Relaxed structures: Ge0.875Sn0.125/Ge0.90625Sn0.09375 on Ge(001)

Each layer is strained to the substrate's lattice, and an alloy is one quasirandom cell.

A superlattice of the two layers (Ge88Sn8), relaxed in r2SCAN:
96
Lattice="7.9903 0 0 0 7.9903 0 0 0 34.9843" pbc="T T T"
Ge 4.01 0.001 0.74
Ge 4.024 3.99 0.729
Ge 7.963 4.03 0.718
Ge 7.98 7.95 0.728
Ge 1.988 4.025 2.098
Ge 1.989 7.957 2.148
Ge 6.005 4.008 2.191
Ge 6.007 7.97 2.184
Ge 1.915 2.022 3.473
Ge 6.081 1.992 3.582
Ge 2.016 5.962 3.601
Ge 5.98 5.989 3.656
Ge 0.055 2.016 5.033
Sn 3.948 2.011 5.047
Ge 0.027 5.971 5.033
Ge 3.973 5.963 5.103
Ge 0.107 7.98 6.42
Ge 0.029 4.004 6.509
Ge 3.871 7.913 6.547
Ge 3.979 4.052 6.636
Sn 6.023 0.051 7.946
Ge 1.966 4.026 8.046
Ge 6.036 3.967 7.963
Ge 1.949 7.951 8.034
Ge 1.916 1.993 9.423
Ge 6.09 2.094 9.496
Ge 1.973 5.99 9.545
Sn 5.993 5.922 9.636
Ge 0.029 2.021 10.988
Sn 3.981 2.015 10.994
Ge 0.106 5.981 11.091
Ge 3.871 5.976 11.11
Ge 0.025 0.008 12.45
Ge 0.052 3.996 12.484
Ge 3.944 4.054 12.595
Ge 3.971 7.93 12.56
Ge 6.028 4.03 13.902
Ge 6.028 7.956 13.908
Ge 1.96 4.002 14.01
Ge 1.961 7.987 13.964
Ge 6.077 2.002 15.276
Ge 1.912 1.988 15.375
Ge 1.97 6.005 15.434
Ge 6.021 5.988 15.395
Sn 4.026 1.999 16.843
Ge 7.959 1.998 16.832
Ge 4.009 5.992 16.832
Ge 7.977 5.994 16.873
Ge 7.963 0.008 18.281
Ge 7.978 3.988 18.292
Ge 4.025 7.897 18.345
Ge 4.009 4.089 18.358
Ge 1.987 4.007 19.735
Ge 1.987 7.98 19.685
Ge 6.007 4.02 19.773
Ge 6.006 7.964 19.777
Ge 2.015 1.97 21.123
Ge 1.97 6.021 21.134
Ge 5.979 1.997 21.179
Ge 6.018 5.991 21.237
Ge 0.026 1.975 22.556
Ge 3.972 1.976 22.612
Ge 0.049 6.009 22.626
Ge 3.945 6.01 22.583
Ge 0.025 0.021 24.049
Ge 0.107 3.968 23.963
Ge 3.88 4.007 23.988
Ge 3.973 7.972 24.075
Sn 6.004 4.052 25.446
Ge 1.981 0.021 25.539
Ge 1.976 3.967 25.525
Ge 6.012 7.947 25.454
Ge 1.917 5.987 26.922
Ge 1.994 1.995 27.031
Ge 6.092 6.087 26.998
Sn 5.979 1.919 27.121
Ge 0.032 6.014 28.482
Sn 3.983 6.008 28.487
Ge 0.106 1.984 28.585
Ge 3.874 1.978 28.601
Ge 3.974 3.928 30.039
Ge 0.025 4.016 29.955
Ge 0.052 7.974 29.988
Ge 3.945 0.061 30.074
Ge 6.01 0.021 31.395
Ge 6.011 3.971 31.402
Ge 1.982 4.002 31.453
Ge 1.979 7.983 31.501
Ge 5.984 5.996 32.803
Ge 1.971 2.007 32.896
Ge 6.023 1.991 32.86
Ge 2.006 5.981 32.894
Ge 7.963 5.99 34.249
Ge 4.009 1.996 34.28
Ge 7.98 1.996 34.334
Ge 4.023 5.991 34.292
